Relaxed point defects in Cs2In2As2O (C2/m)

Each is one defect in a periodic cell, named by the atoms that it adds and removes. Nearby atoms may have rearranged, and its site needn't be the most stable one. Unless it was free, the lattice is the bulk crystal's, which may come from another functional.

In in place of one O atom (As16Cs16In17O7, charge +2, atomic moments summing to 0.5 μB), loosely relaxed in r2SCAN+rVV10:
56
Lattice="4.3461 -8.6716 -7.18 -4.3461 -8.6716 7.18 -13.1472 0 -0.0251" pbc="T T T"
In -6.392 -8.711 -6.428
As 0.771 -8.726 -5.505
As -5.798 -6.461 -5.291
As -5.66 -10.949 -5.239
Cs -9.436 -6.484 -4.876
Cs -2.758 -8.682 -4.825
Cs -9.41 -11.074 -4.27
Cs 0.683 -6.642 -2.41
Cs -5.972 -13.034 -2.259
Cs -6.021 -4.358 -2.343
Cs 0.619 -10.848 -2.202
Cs -5.9 -8.636 -2.226
As -2.901 -10.838 -1.776
As -9.58 -4.298 -1.798
As -9.499 -13.089 -1.654
As -9.46 -8.642 -1.713
As -2.794 -6.393 -1.736
In -2.022 -13.027 -0.502
In -2.034 -8.645 -0.476
In -8.628 -6.429 -0.454
In -2.012 -4.172 -0.459
In -8.599 -15.234 -0.413
In -8.612 -10.846 -0.423
In -8.594 -2.215 -0.45
O -6.571 -15.3 -0.009
O -13.143 -13.123 -0.024
O -6.574 -10.855 -0.011
O -0.002 -8.681 0.005
O -6.575 -6.408 -0.009
O -0.006 -3.369 -0.004
O -6.57 -2.172 -0.033
In -0.012 -1.18 0.002
In -4.545 -15.221 0.407
In -4.537 -10.843 0.403
In -4.519 -6.422 0.422
In -11.139 -4.166 0.421
In -4.551 -2.203 0.407
In -11.12 -13.028 0.496
In -11.117 -8.634 0.453
As -3.643 -13.079 1.646
As -3.694 -8.635 1.688
As -10.352 -6.385 1.702
As -10.248 -10.83 1.752
As -3.571 -4.284 1.762
Cs -7.187 -13.019 2.237
Cs -13.763 -10.825 2.186
Cs -7.25 -8.614 2.2
Cs -7.115 -4.351 2.315
Cs -13.837 -6.619 2.376
Cs -3.724 -11.06 4.254
Cs -10.387 -8.68 4.801
Cs -3.704 -6.495 4.859
As -7.473 -10.943 5.2
As -7.354 -6.443 5.277
As -13.906 -8.726 5.476
In -6.763 -8.7 6.39

In in place of one O atom (As16Cs16In17O7, charge -2, atomic moments summing to 0.5 μB), loosely relaxed in r2SCAN+rVV10:
56
Lattice="4.3461 -8.6716 -7.18 -4.3461 -8.6716 7.18 -13.1472 0 -0.0251" pbc="T T T"
In -6.919 -8.768 -6.527
As 0.999 -8.745 -5.605
As -5.642 -10.884 -5.355
As -5.877 -6.584 -5.259
Cs -2.691 -8.684 -4.849
Cs -9.484 -6.441 -4.788
Cs -8.868 -11.376 -4.157
Cs -5.987 -4.438 -2.381
Cs 0.692 -10.825 -2.267
Cs 0.657 -6.491 -2.275
Cs -6.023 -12.98 -2.223
Cs -5.834 -8.626 -2.227
As -2.892 -10.807 -1.753
As -9.457 -4.293 -1.791
As -9.427 -8.684 -1.737
As -2.795 -6.275 -1.681
As -9.586 -13.132 -1.53
In -2.052 -13.027 -0.505
In -2.04 -8.561 -0.526
In -8.562 -6.456 -0.475
In -8.576 -2.112 -0.466
In -8.646 -10.882 -0.351
In -8.678 -15.336 -0.324
In -1.751 -3.796 -0.316
O -6.627 -15.292 0.036
O -0.027 -13.127 0.024
O -6.57 -10.854 -0.011
O 0.009 -8.699 -0.019
O -6.509 -6.445 -0.039
O -12.975 -4.694 -0.009
O -6.557 -2.022 0.044
In -4.471 -2.116 0.254
In -4.523 -15.274 0.378
In -11.104 -8.636 0.447
In -4.436 -6.338 0.438
In -0.805 -1.002 0.449
In -4.514 -10.822 0.463
In -11.01 -4.294 0.458
In -11.167 -13.094 0.625
As -3.634 -13.035 1.69
As -3.656 -8.61 1.714
As -10.304 -10.829 1.808
As -10.155 -6.496 1.757
As -3.602 -4.195 1.767
Cs -7.198 -8.627 2.105
Cs -13.82 -10.789 2.194
Cs -13.8 -6.52 2.163
Cs -7.102 -4.252 2.216
Cs -7.201 -13.097 2.255
Cs -3.673 -10.917 4.581
Cs -10.461 -8.599 4.77
Cs -3.715 -6.441 4.84
As -7.738 -10.902 4.967
As -7.553 -6.21 5.131
As -13.988 -8.708 5.446
In -6.639 -8.585 5.75

In in place of one As atom (As15Cs16In17O8, charge -2), loosely relaxed in r2SCAN+rVV10:
56
Lattice="4.3461 -8.6716 -7.18 -4.3461 -8.6716 7.18 -13.1472 0 -0.0251" pbc="T T T"
In -6.743 -8.671 -6.721
As 0.681 -8.674 -5.436
Cs -9.398 -10.977 -5.032
Cs -9.406 -6.364 -5.022
Cs -2.863 -8.67 -4.941
Cs 0.593 -10.92 -2.353
Cs -5.87 -8.694 -2.356
Cs -5.964 -12.984 -2.285
Cs 0.586 -6.441 -2.345
Cs -5.968 -4.383 -2.29
In -9.534 -8.675 -2.167
As -2.897 -15.172 -1.761
As -9.46 -13.033 -1.763
As -2.935 -10.834 -1.758
As -2.937 -6.516 -1.756
As -9.468 -4.32 -1.77
As -2.902 -2.176 -1.77
In -8.618 -15.17 -0.494
In -2.016 -12.987 -0.464
In -8.556 -10.733 -0.518
In -8.548 -6.621 -0.519
In -2.019 -4.363 -0.467
In -8.621 -2.186 -0.498
In -2.079 -8.675 -0.413
O 0.039 -12.979 -0.085
O 0.034 -4.371 -0.075
O -6.572 -15.205 0.018
O -6.576 -2.142 0.014
O -6.545 -11.003 0.142
O -13.282 -8.662 0.22
O -6.549 -6.325 0.171
In -11.135 -8.665 0.261
In -4.531 -15.171 0.445
In -11.055 -12.93 0.441
In -11.056 -4.413 0.441
In -4.535 -2.174 0.441
In -4.526 -10.844 0.498
In -4.527 -6.495 0.502
As -10.218 -15.168 1.745
As -10.216 -2.175 1.743
As -3.629 -13.015 1.765
As -10.255 -10.813 1.805
As -3.707 -8.672 1.813
As -10.258 -6.53 1.809
As -3.626 -4.33 1.766
Cs -7.244 -12.982 2.255
Cs -13.762 -10.792 2.294
Cs -7.258 -8.663 2.299
Cs -13.769 -6.53 2.301
Cs -7.246 -4.346 2.262
Cs -10.291 -8.682 4.844
Cs -3.672 -10.859 4.909
Cs -3.671 -6.499 4.906
As -13.814 -8.675 5.41
In -6.366 -8.679 6.723
O -4.312 -8.674 7.1

In in place of one As atom (As15Cs16In17O8, charge -1, atomic moments summing to 0.4 μB), relaxed in r2SCAN+rVV10:
56
Lattice="4.3461 -8.6716 -7.18 -4.3461 -8.6716 7.18 -13.1472 0 -0.0251" pbc="T T T"
In -6.743 -8.671 -6.724
As 0.715 -8.672 -5.405
Cs -9.399 -10.928 -4.964
Cs -9.4 -6.406 -4.962
Cs -2.838 -8.669 -4.903
Cs -5.935 -13.047 -2.321
Cs 0.582 -10.962 -2.347
Cs -5.851 -8.69 -2.333
Cs 0.585 -6.408 -2.332
Cs -5.932 -4.313 -2.326
In -9.545 -8.677 -1.967
As -2.914 -15.188 -1.762
As -9.463 -13.099 -1.79
As -2.924 -10.852 -1.752
As -2.926 -6.498 -1.757
As -9.462 -4.244 -1.798
As -2.915 -2.164 -1.767
In -8.53 -10.87 -0.573
In -8.522 -6.475 -0.586
In -8.603 -15.2 -0.468
In -2.025 -13.017 -0.457
In -2.024 -4.337 -0.463
In -8.598 -2.146 -0.473
In -2.107 -8.675 -0.419
O 0.027 -13.032 -0.063
O 0.026 -4.315 -0.059
O -6.558 -15.228 0.017
O -6.556 -2.114 0.018
O -6.537 -11.059 0.095
O -6.541 -6.28 0.109
O -13.328 -8.665 0.28
In -11.238 -8.68 0.329
In -11.07 -12.989 0.416
In -11.069 -4.352 0.407
In -4.521 -15.184 0.462
In -4.523 -10.87 0.489
In -4.522 -6.47 0.484
In -4.518 -2.161 0.461
As -10.248 -10.821 1.698
As -10.243 -6.528 1.68
As -10.219 -15.175 1.762
As -3.624 -13.027 1.775
As -3.737 -8.67 1.789
As -3.615 -4.32 1.772
As -10.215 -2.174 1.752
Cs -7.283 -8.658 2.227
Cs -7.226 -12.995 2.27
Cs -13.779 -10.823 2.297
Cs -13.771 -6.508 2.297
Cs -7.227 -4.337 2.274
Cs -10.286 -8.681 4.831
Cs -3.7 -10.823 4.887
Cs -3.697 -6.53 4.89
As -13.818 -8.671 5.411
In -6.365 -8.678 6.731
O -17.467 -8.676 7.12

In in place of one Cs atom (As16Cs15In17O8, charge +2), loosely relaxed in r2SCAN+rVV10:
56
Lattice="4.3461 -8.6716 -7.18 -4.3461 -8.6716 7.18 -13.1472 0 -0.0251" pbc="T T T"
In -6.813 -8.681 -6.735
As -5.912 -10.81 -5.42
As 0.643 -8.675 -5.439
As -5.917 -6.546 -5.424
Cs -9.471 -10.85 -4.956
Cs -9.471 -6.495 -4.945
Cs -2.954 -8.672 -4.787
Cs -5.926 -12.976 -2.333
Cs 0.669 -10.844 -2.322
Cs 0.666 -6.516 -2.323
Cs -5.925 -4.379 -2.334
As -9.204 -8.677 -1.969
As -2.926 -15.159 -1.762
As -2.89 -10.79 -1.796
As -2.888 -6.558 -1.814
As -9.475 -4.328 -1.753
As -2.923 -2.184 -1.762
As -9.482 -13.025 -1.732
In -6.508 -8.668 -1.705
In -2.051 -12.997 -0.468
In -8.622 -10.863 -0.494
In -1.959 -8.669 -0.471
In -8.627 -6.481 -0.496
In -2.052 -4.372 -0.484
In -8.591 -15.211 -0.45
In -8.597 -2.151 -0.449
O -6.501 -10.376 -0.342
O -6.497 -6.957 -0.349
O -13.025 -8.659 -0.144
O -6.575 -15.08 -0.03
O -0.016 -12.945 0.02
O -0.016 -4.398 0.003
O -6.579 -2.268 -0.03
In -4.551 -15.161 0.45
In -4.478 -10.748 0.382
In -4.474 -6.578 0.375
In -11.14 -4.295 0.434
In -4.554 -2.179 0.443
In -11.141 -13.036 0.452
In -11.116 -8.661 0.608
As -3.718 -12.948 1.715
As -10.168 -10.842 1.711
As -10.166 -6.484 1.712
As -3.715 -4.388 1.718
As -3.575 -8.664 1.774
Cs -13.771 -10.883 2.308
Cs -13.771 -6.437 2.301
Cs -7.188 -13.089 2.354
Cs -7.13 -8.657 2.389
Cs -7.181 -4.24 2.356
Cs -3.734 -10.839 4.864
Cs -10.281 -8.679 4.907
Cs -3.728 -6.518 4.867
As -13.834 -8.674 5.43
In -6.409 -8.678 6.713
O -4.375 -8.675 7.166

In in place of one Cs atom (As16Cs15In17O8, charge +1, atomic moments summing to 0.6 μB), loosely relaxed in r2SCAN+rVV10:
56
Lattice="4.3461 -8.6716 -7.18 -4.3461 -8.6716 7.18 -13.1472 0 -0.0251" pbc="T T T"
In -6.791 -8.673 -6.74
As 0.639 -8.674 -5.432
Cs -9.46 -10.83 -4.931
Cs -9.456 -6.506 -4.927
Cs -2.987 -8.668 -4.769
Cs -5.926 -12.965 -2.344
Cs 0.676 -10.846 -2.328
Cs 0.666 -6.51 -2.33
Cs -5.928 -4.393 -2.341
As -9.318 -8.674 -1.886
As -2.919 -15.162 -1.761
As -9.479 -13.011 -1.775
As -2.871 -10.811 -1.792
As -2.877 -6.54 -1.797
As -9.476 -4.336 -1.784
As -2.919 -2.182 -1.76
In -6.462 -8.666 -1.71
In -8.602 -15.196 -0.466
In -2.039 -12.995 -0.465
In -8.622 -10.869 -0.482
In -1.962 -8.674 -0.477
In -8.625 -6.476 -0.481
In -2.043 -4.363 -0.472
In -8.608 -2.157 -0.46
O -6.526 -10.406 -0.271
O -6.522 -6.929 -0.274
O -13.035 -8.664 -0.138
O -6.577 -15.088 -0.033
O -13.153 -12.963 0.003
O -13.156 -4.374 -0.007
O -6.58 -2.26 -0.032
In -4.552 -15.164 0.446
In -11.118 -13.031 0.435
In -4.492 -10.755 0.378
In -4.49 -6.582 0.38
In -11.121 -4.304 0.427
In -4.555 -2.179 0.445
In -11.061 -8.666 0.495
As -10.243 -15.192 1.737
As -3.723 -12.953 1.712
As -10.182 -10.845 1.725
As -10.185 -6.487 1.727
As -3.72 -4.388 1.718
As -10.252 -2.153 1.745
As -3.58 -8.671 1.767
Cs -7.198 -13.075 2.345
Cs -13.761 -10.86 2.286
Cs -13.762 -6.47 2.284
Cs -7.152 -8.663 2.372
Cs -7.196 -4.252 2.351
Cs -3.716 -10.844 4.867
Cs -10.279 -8.682 4.897
Cs -3.711 -6.515 4.867
As -13.84 -8.673 5.408
In -6.406 -8.675 6.722
O -4.365 -8.672 7.167
